Relaxed crystal structures

Sr2CaF6 (Immm), relaxed in r2SCAN+rVV10:
{"group": "Immm", "cell": {"a": 3.999, "b": 5.663, "c": 11.956}, "sites": [["Sr", "4i", 0, 0, 0.3349], ["Ca", "2a", 0, 0, 0], ["F", "4h", 0, 0.2638, 0.5], ["F", "8l", 0, 0.243, 0.1611]]}

CaIn2F8 (C2/m), relaxed in r2SCAN+rVV10:
{"group": "C2/m", "cell": {"a": 8.9, "b": 6.658, "c": 5.436, "beta": 103.04}, "sites": [["Ca", "2a", 0, 0, 0], ["In", "4i", 0.3199, 0, 0.5556], ["F", "4i", 0.1906, 0, 0.8158], ["F", "4i", 0.4382, 0, 0.2641], ["F", "8j", 0.1422, 0.1919, 0.3219]]}

Ca2ZnF6 (P-31m), relaxed in r2SCAN+rVV10:
{"group": "P-31m", "cell": {"a": 5.668, "c": 4.334}, "sites": [["Zn", "1a", 0, 0, 0], ["Ca", "2d", "1/3", "2/3", 0.5], ["F", "6k", 0.312, 0, 0.2433]]}

CaZn2F6 (Pbcn), relaxed in r2SCAN+rVV10:
{"group": "Pbcn", "cell": {"a": 14.865, "b": 5.478, "c": 5.292}, "sites": [["Ca", "4c", 0, 0.2281, 0.75], ["Zn", "8d", 0.1703, 0.3275, 0.3246], ["F", "8d", 0.0856, 0.0767, 0.4304], ["F", "8d", 0.0872, 0.4398, 0.0405], ["F", "8d", 0.262, 0.1208, 0.1616]]}

Sr2CaF6 (P-3m1), relaxed in r2SCAN+rVV10:
{"group": "P-3m1", "cell": {"a": 4.003, "c": 9.766}, "sites": [["Ca", "1a", 0, 0, 0], ["Sr", "2d", "1/3", "2/3", 0.3266], ["F", "2c", 0, 0, 0.2374], ["F", "2d", "1/3", "2/3", 0.0724], ["F", "2d", "1/3", "2/3", 0.5847]]}
